Relaxed point defects in TeS3Cd4 (I-42m)

Each is one defect in a periodic cell, named by the atoms that it adds and removes. Nearby atoms may have rearranged, and its site needn't be the most stable one. Unless it was free, the lattice is the bulk crystal's, which may come from another functional.

One S vacancy (Cd24S17Te6, charge +2), relaxed in r2SCAN:
47
Lattice="3.0269 -9.0807 -6.0218 3.0269 9.0807 -6.0218 9.0807 -3.0269 6.0218" pbc="T T T"
S 6.052 -3.092 -9.04
S 9.055 -0.07 -8.972
Cd 4.624 -4.703 -7.654
Cd 7.403 -1.504 -7.602
Cd 4.199 0.925 -7.236
S 6.121 -6.016 -6.061
S 12.045 -0.027 -6.057
Te 3.06 3.085 -6.059
Te 3.096 -3.033 -5.991
Te 9.08 -3.041 -6.027
Te 15.041 -3.003 -5.99
S 6.07 -0.066 -5.978
Te 9.083 2.995 -6.034
S 5.995 6.145 -5.988
Cd 5.095 -7.884 -4.847
Cd 7.525 -4.67 -4.414
Cd 13.524 -4.735 -4.404
Cd 10.65 -1.405 -4.426
Cd 7.426 1.428 -4.424
Cd 4.691 4.624 -4.408
Cd 4.643 -1.405 -4.319
S 12.025 -3.116 -3.075
S 9.091 -6.111 -3.023
S 6.17 -2.973 -3.027
S 3.026 0.049 -3.009
S 9.089 0.045 -3.048
S 6.1 3.055 -3.012
S 12.046 3.12 -2.962
S 9.089 6.065 -2.972
Cd 7.651 -7.685 -1.666
Cd 10.505 -10.432 -1.634
Cd 10.449 -4.509 -1.593
Cd 1.594 -1.525 -1.607
Cd 7.777 -1.55 -1.576
Cd 4.505 1.643 -1.638
Cd 10.449 1.626 -1.614
Cd 7.7 4.439 -1.562
Cd 4.861 -3.94 -1.178
S 9.11 -3.039 -0.003
Te 6.03 -0.03 -0.01
S 9.087 3.009 0
Cd 10.02 -7.229 1.199
Cd 7.668 1.596 1.543
Cd 7.631 -4.363 1.592
Cd 10.498 -1.586 1.564
Cd 4.463 -1.628 1.668
S 9.076 0.001 2.972

One Te vacancy (Cd24S18Te5, charge +2), relaxed in r2SCAN:
47
Lattice="3.0269 -9.0807 -6.0218 3.0269 9.0807 -6.0218 9.0807 -3.0269 6.0218" pbc="T T T"
S 6.079 -3.024 -9.034
S 9.085 -0.03 -9.027
S 6.027 3.026 -9.03
Cd 4.648 -4.63 -7.571
Cd 7.439 -1.39 -7.58
Cd 4.652 1.392 -7.579
S 6.038 -6.092 -6.026
Te 9.06 -3.036 -6.04
S 6.059 0.012 -6
S 12.138 -0.047 -6.019
Te 9.081 3.014 -6.007
S 6.011 6.068 -6.001
Cd 7.467 -4.638 -4.431
Cd 4.668 -1.399 -4.427
Cd 10.654 -1.423 -4.448
Cd 7.463 1.402 -4.402
Cd 4.632 4.591 -4.43
Cd 13.276 -4.895 -4.153
Cd 4.898 -7.212 -4.128
S 9.092 -6.074 -3.031
S 6.031 -3.045 -3.012
S 12.128 -2.999 -3.034
S 3.017 0.029 -2.999
S 9.096 -0.001 -3.017
S 6.055 3.028 -3.003
S 9.099 6.023 -3.014
Cd 10.256 -10.24 -1.898
Cd 1.874 -1.869 -1.881
Cd 7.691 -7.656 -1.564
Cd 4.447 -4.435 -1.552
Cd 10.467 -4.425 -1.619
Cd 7.682 -1.636 -1.642
Cd 4.478 1.611 -1.576
Cd 10.506 1.578 -1.595
Cd 7.644 4.436 -1.586
Te 12.106 -6.019 -0.011
S 9.083 -3.022 -0.032
Te 6.08 -0.027 -0.016
Te 12.107 -0.014 -0.003
S 9.126 3.054 -0.029
Cd 10.499 -7.657 1.55
Cd 7.694 -4.423 1.539
Cd 10.482 -1.637 1.55
Cd 7.676 1.623 1.541
Cd 4.455 -1.621 1.562
S 9.064 -6.046 3.003
S 9.12 0.005 3.004

One Te vacancy (Cd24S18Te5, charge -2), loosely relaxed in r2SCAN:
47
Lattice="3.0269 -9.0807 -6.0218 3.0269 9.0807 -6.0218 9.0807 -3.0269 6.0218" pbc="T T T"
S 5.933 -2.841 -9.27
Cd 4.656 -4.555 -7.786
Cd 7.424 -1.451 -7.72
Cd 4.682 1.425 -7.711
S 6.025 -5.969 -6.105
S 6.049 -0.019 -6.059
Te 9.077 -3.023 -6.045
Cd 4.689 -8.026 -5.065
Cd 13.505 -4.075 -5.084
Cd 7.462 1.416 -4.484
Cd 4.576 4.725 -4.463
Cd 7.452 -4.675 -4.441
Cd 4.604 -1.39 -4.432
Cd 10.694 -1.348 -4.422
S 3.12 -6.22 -3.215
S 6.036 3.06 -3.079
S 6.086 -9.117 -3.031
S 9.101 -6.078 -3.012
S 6.034 -3.037 -3.015
S 12.095 -3.011 -3.05
S 3.025 0.019 -2.99
S 9.051 0.03 -2.989
S 9.124 6.003 -2.973
Cd 4.359 -4.549 -1.7
Cd 7.726 -7.759 -1.589
Cd 10.514 -4.417 -1.609
Cd 7.631 -1.618 -1.561
Cd 4.43 1.68 -1.627
Cd 10.529 1.686 -1.604
Cd 7.692 4.366 -1.594
Cd 10.538 -11.117 -0.924
Cd 1.625 -0.968 -0.915
S 3.022 -3.056 -0.068
Te 12.101 -6.07 -0.008
Te 6.1 -6.048 -0.031
S 9.074 -3.033 0.013
Te 6.017 0.018 0.032
Te 12.094 -0.041 -0.021
S 9.173 -9.043 0.087
S 9.058 2.958 0.053
Cd 4.449 -1.733 1.619
Cd 7.741 -4.498 1.675
Cd 10.442 -1.593 1.663
Cd 7.751 1.477 1.719
Cd 10.501 -7.597 1.768
S 9.208 -5.89 3.238
S 9.019 -0.171 3.239

One Te vacancy (Cd24S18Te5, charge -1, atomic moments summing to 0.5 μB), relaxed in r2SCAN:
47
Lattice="3.0269 -9.0807 -6.0218 3.0269 9.0807 -6.0218 9.0807 -3.0269 6.0218" pbc="T T T"
S 5.939 -2.841 -9.252
Cd 4.644 -4.57 -7.758
Cd 7.411 -1.422 -7.686
Cd 4.667 1.423 -7.688
S 5.964 -6.051 -6.091
Te 9.035 -3.036 -6.046
S 6.018 -0.014 -6.026
Cd 4.514 -7.954 -4.966
Cd 13.679 -4.169 -4.957
Cd 7.404 -4.706 -4.451
Cd 7.457 1.418 -4.471
Cd 4.601 4.726 -4.457
Cd 4.573 -1.392 -4.389
Cd 10.673 -1.368 -4.449
S 3.107 -6.217 -3.205
S 6.032 -9.113 -3.084
S 12.149 -3.012 -3.116
S 6.037 3.064 -3.055
S 9.092 -6.078 -3.031
S 6.024 -3.041 -3.013
S 9.07 0.032 -2.999
S 2.968 0.007 -2.92
S 9.181 6.017 -2.914
Cd 4.355 -4.518 -1.675
Cd 10.535 -4.416 -1.66
Cd 7.709 -7.765 -1.624
Cd 7.655 -1.631 -1.581
Cd 4.443 1.66 -1.606
Cd 10.523 1.681 -1.598
Cd 7.685 4.39 -1.58
Cd 10.693 -11.02 -1.021
Cd 1.461 -1.097 -1.033
S 9.183 -9.109 0.034
Te 6.097 -6.056 -0.028
Te 12.098 -6.056 -0.014
S 3.015 -2.984 -0.038
S 9.107 -3.04 -0.012
Te 6.069 0.019 0.029
Te 12.104 -0.025 -0.01
S 9.118 3.035 0.058
Cd 7.75 -4.482 1.649
Cd 4.506 -1.701 1.647
Cd 10.455 -1.6 1.649
Cd 10.493 -7.621 1.713
Cd 7.77 1.526 1.7
S 9.212 -5.897 3.22
S 9.02 -0.17 3.221

One Cd vacancy (Cd23S18Te6, charge -1, atomic moments summing to 0.6 μB), relaxed in r2SCAN:
47
Lattice="3.0269 -9.0807 -6.0218 3.0269 9.0807 -6.0218 9.0807 -3.0269 6.0218" pbc="T T T"
S 9.04 -0.055 -9.109
S 6.057 -3.031 -9.034
Cd 4.689 1.446 -7.666
Cd 4.676 -4.685 -7.608
Cd 7.499 -1.392 -7.647
S 5.889 -6.23 -6.046
Te 8.998 -3.098 -5.977
S 6.042 -0.015 -6.033
S 12.075 0.034 -6.008
Te 3.031 3.02 -6.018
Te 3.298 -8.793 -5.801
Cd 7.283 -4.835 -4.483
Cd 4.619 -1.448 -4.464
Cd 10.683 -1.432 -4.463
Cd 7.476 1.41 -4.477
Cd 13.636 -4.528 -4.442
Cd 4.662 4.669 -4.441
S 3.011 -6.119 -3.114
S 9.044 -6.088 -3.049
S 6.025 -3.076 -3.046
S 12.1 -3.019 -3.019
S 3.04 -0.01 -3.027
S 9.09 0.006 -3.021
S 6.084 3.037 -3.024
Cd 7.596 -7.762 -1.686
Cd 4.341 -4.526 -1.688
Cd 10.473 -4.465 -1.647
Cd 7.647 -1.652 -1.647
Cd 10.496 1.629 -1.589
Cd 4.413 1.663 -1.589
Cd 7.674 4.472 -1.585
Cd 10.577 -10.446 -1.474
Cd 1.642 -1.521 -1.467
Te 12.064 -6.088 -0.032
Te 6.067 -6.044 -0.043
S 3.092 -3.033 0.007
S 9.078 -3.036 -0.035
Te 6.073 -0.002 -0.035
S 9.154 3.113 0.019
Cd 7.676 -4.443 1.577
Cd 10.478 -1.639 1.591
Cd 7.691 1.643 1.556
Cd 10.479 -7.671 1.677
Cd 4.475 -1.612 1.658
S 9.069 0.004 2.983
S 9.098 -5.962 3.095
S 6.161 -3.004 3.094

One interstitial S atom (Cd24S19Te6, charge -2), loosely relaxed in r2SCAN:
49
Lattice="3.0269 -9.0807 -6.0218 3.0269 9.0807 -6.0218 9.0807 -3.0269 6.0218" pbc="T T T"
S 6.052 -3.006 -9.062
S 8.804 0.016 -9.096
Cd 4.731 -4.624 -7.604
Cd 7.381 -1.367 -7.626
Cd 4.731 1.428 -7.629
Te 9.117 -2.961 -6.096
Te 9.121 2.938 -6.054
Te 3.078 3.056 -6.091
S 6.094 -6.057 -6.017
Te 3.024 -3.059 -6.009
Te 15.052 -3.015 -6.034
S 6.021 0 -5.956
S 12.17 0.022 -5.726
Cd 4.572 -7.407 -4.477
Cd 7.53 -4.601 -4.499
Cd 4.651 4.744 -4.5
Cd 13.461 -4.687 -4.449
Cd 4.609 -1.437 -4.406
Cd 10.739 -1.445 -4.369
Cd 7.457 1.413 -4.398
S 9.072 -9.129 -3.057
S 6.046 -3.069 -3.078
S 2.938 -0.036 -3.096
S 5.972 3.063 -3.106
S 9.118 -5.791 -3.001
S 12.186 -3.032 -2.959
S 9.108 0.007 -3.022
S 9.036 5.722 -3.049
S 3.106 -5.994 -2.936
S 12.121 3.058 -2.915
Cd 4.299 1.667 -1.771
Cd 7.697 -1.682 -1.705
Cd 10.443 -10.522 -1.604
Cd 7.716 -7.713 -1.6
Cd 10.449 1.64 -1.574
Cd 7.623 4.3 -1.577
Cd 4.522 -4.399 -1.526
Cd 10.534 -4.366 -1.538
Cd 1.621 -1.565 -1.539
Te 6.006 0.023 -0.435
S 3.092 -2.951 0
S 9.052 -2.998 0.01
S 9.005 2.932 0.074
Cd 10.504 -1.566 1.519
Cd 7.707 -4.518 1.574
Cd 4.533 -1.524 1.61
Cd 7.54 1.486 1.637
Cd 10.519 -7.636 1.751
S 9.335 0.014 3.02

One interstitial S atom (Cd24S19Te6, charge -1, atomic moments summing to 0.7 μB), relaxed in r2SCAN:
49
Lattice="3.0269 -9.0807 -6.0218 3.0269 9.0807 -6.0218 9.0807 -3.0269 6.0218" pbc="T T T"
S 6.055 -3.011 -9.066
S 8.798 -0.012 -9.081
Cd 4.766 -4.603 -7.557
Cd 7.352 -1.385 -7.597
Cd 4.712 1.445 -7.64
Te 9.094 -2.978 -6.092
Te 3.057 3.029 -6.063
Te 3.05 -3.018 -6.01
S 6.004 0.016 -5.969
S 12.108 0.014 -5.956
S 6.095 -6.032 -5.939
Cd 4.542 -7.431 -4.478
Cd 13.51 -4.635 -4.452
Cd 4.639 4.673 -4.461
Cd 7.527 -4.559 -4.431
Cd 4.626 -1.412 -4.386
Cd 10.722 -1.412 -4.441
Cd 7.463 1.412 -4.424
Cd 10.762 -7.418 -4.262
S 9.078 -9.106 -3.33
S 5.974 2.998 -3.052
S 3.044 -5.984 -3.004
S 9.146 -5.778 -2.956
S 6.059 -3.014 -3.008
S 12.171 -2.983 -3.011
S 2.992 -0.033 -3.004
S 9.095 -0.007 -3.023
S 12.12 3.003 -2.981
S 9.016 5.73 -3.025
Cd 10.427 -10.518 -1.719
Cd 7.676 -7.701 -1.741
Cd 4.482 -4.423 -1.567
Cd 7.762 -1.698 -1.627
Cd 1.588 -1.616 -1.564
Cd 10.475 1.614 -1.586
Cd 4.308 1.667 -1.633
Cd 7.601 4.284 -1.552
Cd 10.571 -4.308 -1.525
Te 6.075 0.027 -0.263
Te 6.075 -6.145 -0.073
S 3.045 -3.009 -0.007
S 9.087 -3.011 0.083
S 9.071 2.971 0.053
Cd 10.483 -7.662 1.589
Cd 7.67 -4.547 1.566
Cd 10.542 -1.583 1.602
Cd 4.387 -1.677 1.687
S 9.339 0.031 3.081
Te 9 -2.998 5.947

One interstitial Te atom (Cd24S18Te7, charge -2), loosely relaxed in r2SCAN:
49
Lattice="3.0269 -9.0807 -6.0218 3.0269 9.0807 -6.0218 9.0807 -3.0269 6.0218" pbc="T T T"
Te 5.964 -0.167 -11.846
S 6.646 -2.815 -8.812
Cd 4.782 1.399 -7.712
Cd 7.841 -1.151 -7.408
Cd 5.16 -4.257 -7.261
S 6.144 0.108 -5.991
S 6.163 -6.088 -5.884
Te 3.116 -2.922 -5.922
Te 9.085 -2.983 -5.732
Cd 4.565 -7.46 -4.459
Cd 4.587 4.706 -4.534
Cd 4.711 -1.266 -4.382
Cd 7.556 1.549 -4.442
Cd 13.555 -5.144 -4.295
Cd 10.855 -1.388 -4.312
Cd 7.404 -4.605 -4.22
S 5.818 2.913 -3.163
S 12.359 -3.08 -3.133
S 2.993 0.047 -3.066
S 9.124 0.059 -3.073
S 6.164 -8.809 -2.967
S 9.086 -6.054 -3.023
S 3.115 -5.954 -3.019
S 6.007 -2.935 -2.95
S 8.532 5.997 -2.935
Cd 10.742 -4.523 -1.832
Cd 1.498 -1.487 -1.673
Cd 10.427 1.767 -1.653
Cd 7.144 4.418 -1.666
Cd 7.804 -1.606 -1.64
Cd 4.359 1.565 -1.591
Cd 4.452 -4.366 -1.504
Cd 10.187 -10.851 -1.409
Cd 7.749 -7.52 -1.441
S 9.273 -3.158 -0.384
Te 12.202 0.036 -0.275
S 8.882 3.226 -0.343
S 2.951 -2.914 -0.084
Te 5.999 -0.084 -0.101
S 9.15 -9.036 0.056
Te 6.178 -5.824 0.13
Cd 10.589 -1.632 1.323
Cd 7.446 1.777 1.281
Cd 10.533 -7.57 1.641
Cd 4.288 -1.515 1.604
Cd 7.735 -3.975 1.712
S 8.381 -1.683 2.475
Te 9.832 1.282 2.503
S 9.035 -5.955 2.918

S in place of one Cd atom (Cd23S19Te6, charge +2), loosely relaxed in r2SCAN:
48
Lattice="3.0269 -9.0807 -6.0218 3.0269 9.0807 -6.0218 9.0807 -3.0269 6.0218" pbc="T T T"
S 6.082 -3.097 -8.997
S 9.111 -0.218 -9.042
Cd 4.456 -4.577 -7.744
Cd 7.524 -1.487 -7.574
Cd 4.632 1.286 -7.632
S 6.106 -0.01 -6.052
Te 3.111 3.037 -6.124
Te 8.98 -3.222 -5.955
S 12.054 -0.051 -5.99
Te 3.165 -8.879 -5.865
S 5.598 -6.064 -5.658
Cd 10.6 -1.482 -4.457
Cd 4.675 -1.407 -4.498
Cd 7.524 1.433 -4.494
Cd 4.654 4.633 -4.451
S 4.463 -7.167 -4.405
Cd 13.573 -4.655 -4.32
Cd 7.435 -4.675 -4.165
S 2.985 -6.037 -3.202
S 3.017 0.032 -3.097
S 6.132 3.07 -3.05
S 9.088 -6.141 -2.953
S 12.087 -3.049 -3.044
S 6.028 -2.944 -2.971
S 9.091 0.023 -3.032
S 9.188 6.015 -2.936
Cd 4.71 1.395 -1.883
Cd 7.609 -7.833 -1.67
Cd 10.485 -10.4 -1.597
Cd 4.504 -4.414 -1.572
Cd 10.456 -4.432 -1.61
Cd 1.768 -1.563 -1.573
Cd 7.678 -1.528 -1.565
Cd 10.508 1.624 -1.632
Cd 7.727 4.438 -1.544
Te 6.12 -6.073 -0.073
Te 12.075 -6.031 0.003
S 3.056 -3.048 -0.01
S 9.072 -3.003 -0.041
S 9.212 3.078 0.015
Te 6.025 0.034 0.065
Cd 10.283 -7.526 1.501
Cd 10.509 -1.573 1.465
Cd 7.697 1.712 1.536
Cd 7.694 -4.421 1.556
Cd 4.502 -1.737 1.652
S 9.06 -0.026 2.922
S 9.106 -5.925 3.098

S in place of one Cd atom (Cd23S19Te6, charge +1, atomic moments summing to 0.6 μB), loosely relaxed in r2SCAN:
48
Lattice="3.0269 -9.0807 -6.0218 3.0269 9.0807 -6.0218 9.0807 -3.0269 6.0218" pbc="T T T"
S 9.092 -0.199 -9.065
S 6.052 -3.127 -8.982
Cd 4.484 -4.644 -7.674
Cd 4.66 1.324 -7.662
Cd 7.525 -1.49 -7.616
S 6.109 -0.005 -6.076
Te 3.097 3.02 -6.118
Te 9.019 -3.179 -5.971
S 12.089 -0.076 -6.044
S 6.06 6.025 -6.028
Te 3.149 -9.044 -5.926
S 5.649 -5.906 -5.593
Cd 10.649 -1.462 -4.466
Cd 4.675 -1.406 -4.508
Cd 7.521 1.438 -4.509
Cd 13.589 -4.685 -4.409
Cd 4.631 4.637 -4.445
S 4.521 -6.919 -4.229
Cd 7.462 -4.638 -4.193
S 3.017 -5.853 -3.133
S 12.129 -3.04 -3.071
S 3.004 -0.006 -3.095
S 9.094 0.021 -3.051
S 6.102 3.042 -3.05
S 6.063 -2.894 -2.963
S 9.146 5.97 -2.977
S 9.086 -6.111 -2.935
Cd 4.669 1.375 -1.865
Cd 7.616 -7.86 -1.696
Cd 10.535 -10.572 -1.554
Cd 10.469 -4.378 -1.634
Cd 1.673 -1.603 -1.582
Cd 10.5 1.62 -1.636
Cd 4.544 -4.346 -1.543
Cd 7.686 -1.491 -1.543
Cd 7.716 4.403 -1.545
Te 6.128 -6.086 -0.095
Te 12.068 -5.992 -0.035
S 9.07 -2.99 -0.033
S 9.145 2.999 0.022
Te 5.997 0.024 0.092
Cd 10.308 -7.543 1.432
Cd 7.686 -4.441 1.541
Cd 10.503 -1.572 1.503
Cd 7.674 1.665 1.604
Cd 4.451 -1.751 1.667
S 9.087 -5.995 3.03
S 9.046 -0.056 2.971

Te in place of one Cd atom (Cd23S18Te7, charge +2), loosely relaxed in r2SCAN:
48
Lattice="3.0269 -9.0807 -6.0218 3.0269 9.0807 -6.0218 9.0807 -3.0269 6.0218" pbc="T T T"
S 6.072 -3.052 -9.05
S 9.102 -0.176 -9.032
S 5.891 3.06 -9.041
Cd 4.558 -4.61 -7.713
Cd 4.542 1.341 -7.55
Cd 7.386 -1.492 -7.536
S 6.054 -6.053 -6.097
Te 9.085 -3.064 -6.03
S 6.048 0.007 -6.022
S 12.07 -0.01 -6.013
Te 9.069 3.011 -6.047
S 6.064 6.041 -6.014
Te 3.159 -8.943 -5.902
Cd 7.495 -4.618 -4.384
Cd 4.651 -1.418 -4.448
Cd 10.65 -1.411 -4.418
Cd 7.472 1.398 -4.427
Cd 4.671 4.611 -4.432
Te 4.76 -7.33 -4.3
Cd 13.497 -4.658 -4.323
S 3.022 0.009 -3.055
S 9.072 -6.094 -3.031
S 6.036 -3.034 -3.022
S 12.073 -3.031 -3.02
S 9.081 0.013 -3.006
S 6.086 3.035 -3.014
Cd 4.506 1.548 -1.691
Cd 10.468 -10.367 -1.628
Cd 7.671 -7.681 -1.602
Cd 10.468 -4.466 -1.604
Cd 4.443 -4.425 -1.593
Cd 1.738 -1.629 -1.625
Cd 7.671 -1.614 -1.609
Cd 10.483 1.624 -1.602
Cd 7.699 4.423 -1.593
Te 12.103 -6.066 0
S 9.073 -3.037 -0.041
Te 6.066 0.009 0.004
Te 12.102 0.027 0
S 9.152 3.084 0.009
Cd 10.34 -7.553 1.544
Cd 7.675 -4.427 1.546
Cd 10.482 -1.635 1.526
Cd 7.698 1.656 1.544
Cd 4.564 -1.733 1.552
S 9.078 -0.016 2.952
S 9.063 -5.959 3.075
S 6.142 -3.042 3.075

Cd in place of one S atom (Cd25S17Te6, charge +4), loosely relaxed in r2SCAN:
48
Lattice="3.0269 -9.0807 -6.0218 3.0269 9.0807 -6.0218 9.0807 -3.0269 6.0218" pbc="T T T"
S 6.041 -3.1 -9.026
S 9.043 -0.1 -8.987
Cd 4.628 -4.734 -7.644
Cd 7.426 -1.533 -7.597
Cd 4.447 4.769 -7.416
Cd 4.197 0.792 -7.272
S 6.121 -6.034 -6.069
Te 9.101 -3.07 -6.058
S 12.027 -0.037 -6.104
Te 3.122 -3.034 -6.028
S 6.099 -0.068 -6.013
Te 3.014 2.947 -5.975
Te 9.109 2.954 -6.022
Te 15.013 -2.999 -5.943
Cd 5.09 -7.87 -4.829
Cd 7.56 -4.7 -4.458
Cd 10.674 -1.444 -4.497
Cd 13.516 -4.785 -4.405
Cd 4.711 -1.45 -4.375
Cd 7.43 1.39 -4.446
Cd 4.718 4.611 -4.2
S 9.089 -6.152 -3.06
S 12.026 -3.135 -3.131
S 6.215 -3 -3.08
S 9.099 -0.018 -3.118
S 3.135 0.116 -3.111
S 6.172 3.013 -2.995
S 12.102 3.078 -2.96
S 9.16 6.015 -2.937
Cd 7.64 -7.697 -1.711
Cd 10.482 -4.572 -1.678
Cd 10.532 -10.416 -1.614
Cd 7.807 -1.591 -1.633
Cd 1.668 -1.201 -1.614
Cd 10.286 1.548 -1.62
Cd 4.542 1.67 -1.603
Cd 7.733 4.418 -1.536
Cd 5.006 -3.932 -1.179
S 9.154 -3.085 -0.065
Te 6.022 -0.123 -0.059
S 3 -2.936 -0.03
S 9.086 2.963 0.014
Cd 10.012 -7.217 1.064
Cd 7.58 -4.302 1.476
Cd 7.615 1.542 1.502
Cd 10.304 -1.766 1.716
Cd 4.588 -1.574 1.806
S 9.074 0.005 2.957

Cd in place of one S atom (Cd25S17Te6, charge -2), relaxed in r2SCAN:
48
Lattice="3.0269 -9.0807 -6.0218 3.0269 9.0807 -6.0218 9.0807 -3.0269 6.0218" pbc="T T T"
S 6.04 -3.069 -9.05
S 9.042 -0.091 -9.036
Cd 5.168 3.322 -8.692
Cd 5.015 0.725 -7.983
Cd 7.513 -1.526 -7.575
Cd 4.648 -4.66 -7.537
Te 3.243 2.878 -6.19
Te 9.156 -3.084 -5.958
S 5.888 -6.136 -5.893
Te 3.132 -8.872 -5.83
S 6.121 -0.188 -5.847
Cd 7.394 -4.688 -4.487
Cd 13.552 -4.638 -4.544
Cd 4.643 4.641 -4.508
Cd 10.833 -1.341 -4.44
Cd 7.476 1.43 -4.421
Cd 4.606 -1.463 -4.283
Cd 4.307 -7.278 -3.55
S 11.952 -3.215 -3.089
S 8.988 -6.1 -3.017
S 6.225 -2.953 -2.986
S 9.198 0.075 -3.035
S 6.027 3.032 -2.991
S 3.033 0.044 -2.944
S 8.993 6.18 -2.938
Cd 4.544 -4.61 -2.001
Cd 10.566 -10.477 -1.558
Cd 7.531 -7.7 -1.617
Cd 10.354 -4.474 -1.594
Cd 7.778 -1.49 -1.608
Cd 10.658 1.623 -1.581
Cd 7.702 4.402 -1.599
Cd 4.368 1.719 -1.495
Cd 1.622 -1.515 -1.423
S 9.056 -9.01 -0.116
S 3.103 -3.106 -0.086
Te 12.065 -5.994 0.002
S 9.104 -2.934 0.022
Te 6.049 0.027 -0.004
S 9.107 2.954 -0.02
Te 6.053 -5.976 0.055
Cd 4.371 -1.632 1.52
Cd 10.072 -7.284 1.552
Cd 7.536 -4.194 1.579
Cd 10.615 -1.546 1.563
Cd 7.653 1.637 1.628
S 9.125 0.019 2.98
S 8.881 -5.629 3.153

Cd in place of one S atom (Cd25S17Te6, charge +1, atomic moments summing to 0.4 μB), relaxed in r2SCAN:
48
Lattice="3.0269 -9.0807 -6.0218 3.0269 9.0807 -6.0218 9.0807 -3.0269 6.0218" pbc="T T T"
S 6.042 -3.077 -9.036
S 9.067 -0.069 -8.965
Cd 6.027 3.066 -8.993
Cd 4.625 -4.69 -7.637
Cd 7.379 -1.463 -7.585
Cd 4.433 1.174 -7.634
Te 9.073 -3.043 -6.055
S 6.111 -6.021 -6.036
Te 3.078 -3.067 -5.957
Te 15.056 -3.003 -5.987
S 6.012 -0.002 -6.028
S 12.04 -0.033 -6.039
Te 3.068 3.026 -6.047
Cd 4.987 -7.775 -4.707
Cd 7.453 1.407 -4.458
Cd 13.497 -4.717 -4.401
Cd 7.508 -4.63 -4.396
Cd 10.657 -1.452 -4.419
Cd 4.667 -1.378 -4.36
Cd 4.68 4.643 -4.429
S 9.056 -6.114 -3.001
S 11.954 -3.189 -3.048
S 6.215 -2.901 -3.026
S 3.037 0.024 -2.982
S 9.116 0.043 -3.046
S 6.085 3.033 -3.029
S 9.096 6.067 -2.958
S 12.069 3.112 -2.932
Cd 10.503 -10.427 -1.619
Cd 7.612 -7.66 -1.591
Cd 4.602 -4.185 -1.58
Cd 7.793 -1.543 -1.552
Cd 4.501 1.634 -1.616
Cd 10.481 1.605 -1.574
Cd 7.685 4.421 -1.588
Cd 10.424 -4.549 -1.531
Cd 1.635 -1.56 -1.548
Te 6.041 -6.014 0.005
S 3.034 -2.974 0.035
S 9.112 -3.036 0.03
Te 6.05 -0.018 0.011
S 9.078 3.01 -0.003
Cd 10.12 -7.389 1.368
Cd 7.641 -4.376 1.609
Cd 4.474 -1.64 1.643
Cd 10.528 -1.612 1.587
Cd 7.661 1.618 1.576
S 9.085 0 2.98

Cd in place of one S atom (Cd25S17Te6, charge +3, atomic moments summing to 0.5 μB), relaxed in r2SCAN:
48
Lattice="3.0269 -9.0807 -6.0218 3.0269 9.0807 -6.0218 9.0807 -3.0269 6.0218" pbc="T T T"
S 6.031 -3.076 -9.012
S 9.072 -0.105 -8.977
Cd 4.911 4.339 -7.88
Cd 4.623 -4.725 -7.643
Cd 7.415 -1.503 -7.585
Cd 4.214 0.866 -7.272
S 6.123 -6.028 -6.065
S 12.05 -0.03 -6.063
Te 3.108 -3.028 -6.022
Te 9.086 -3.046 -6.032
S 6.079 -0.055 -5.98
Te 9.088 2.979 -6.029
Te 3.056 3.071 -6.037
S 5.96 6.127 -6.037
Te 15.007 -2.948 -5.919
Cd 5.103 -7.859 -4.8
Cd 10.66 -1.419 -4.457
Cd 7.538 -4.679 -4.438
Cd 13.51 -4.75 -4.399
Cd 7.438 1.413 -4.419
Cd 4.665 -1.431 -4.349
Cd 4.692 4.66 -4.289
S 12.005 -3.126 -3.086
S 6.185 -2.986 -3.056
S 9.098 0.016 -3.061
S 9.076 -6.141 -3.044
S 3.066 0.063 -3.039
S 6.122 3.047 -3.009
S 9.134 6.03 -2.968
S 12.093 3.084 -2.928
Cd 7.653 -7.696 -1.662
Cd 10.513 -10.416 -1.64
Cd 10.442 -4.557 -1.631
Cd 7.772 -1.576 -1.599
Cd 1.56 -1.343 -1.578
Cd 10.358 1.624 -1.61
Cd 4.521 1.655 -1.626
Cd 7.704 4.443 -1.554
Cd 4.841 -4.038 -1.292
S 9.129 -3.062 -0.038
Te 6.017 -0.075 -0.034
S 9.067 3.003 0.017
Cd 10.157 -7.346 1.234
Cd 7.633 -4.366 1.538
Cd 7.634 1.565 1.525
Cd 10.424 -1.691 1.622
Cd 4.515 -1.643 1.696
S 9.093 -0.003 2.943

Cd in place of one S atom (Cd25S17Te6, charge -1, atomic moments summing to 0.5 μB), relaxed in r2SCAN:
48
Lattice="3.0269 -9.0807 -6.0218 3.0269 9.0807 -6.0218 9.0807 -3.0269 6.0218" pbc="T T T"
S 6.03 -3.096 -9.023
S 9.06 -0.064 -8.873
Cd 5.669 3.446 -8.731
Cd 4.926 0.904 -7.924
Cd 4.661 -4.722 -7.53
Cd 7.484 -1.574 -7.515
Te 3.314 2.908 -6.27
Te 9.104 -3.164 -5.926
S 6.101 -0.135 -5.898
S 6.018 6.219 -5.887
S 5.803 -6.22 -5.828
Cd 13.523 -4.712 -4.508
Cd 10.759 -1.391 -4.479
Cd 4.639 4.617 -4.459
Cd 7.325 -4.771 -4.446
Cd 7.446 1.446 -4.419
Cd 4.618 -1.453 -4.337
Cd 4.108 -7.762 -3.77
S 12.003 -3.168 -3.101
S 9.185 0.084 -3.073
S 9.019 -6.104 -3.012
S 6.232 -2.92 -3.006
S 3.049 0.06 -2.998
S 6.001 3.01 -2.961
S 9.027 6.134 -2.934
Cd 10.523 -10.4 -1.625
Cd 10.388 -4.457 -1.624
Cd 4.486 -4.073 -1.589
Cd 1.629 -1.544 -1.58
Cd 7.8 -1.476 -1.621
Cd 10.639 1.605 -1.603
Cd 7.69 4.388 -1.589
Cd 7.558 -7.598 -1.538
Cd 4.33 1.701 -1.455
S 9.049 -9.016 -0.067
Te 12.079 -12.058 -0.01
Te 12.1 -6.001 -0.05
Te 5.968 -5.923 0.021
S 9.109 -2.95 -0.007
Te 6.051 0.016 -0.01
S 9.104 2.921 -0.04
Cd 10.208 -7.363 1.516
Cd 10.651 -1.546 1.469
Cd 7.559 -4.24 1.559
Cd 7.661 1.614 1.612
Cd 4.434 -1.508 1.682
S 9.159 -0.002 2.936
S 8.932 -5.768 3.043
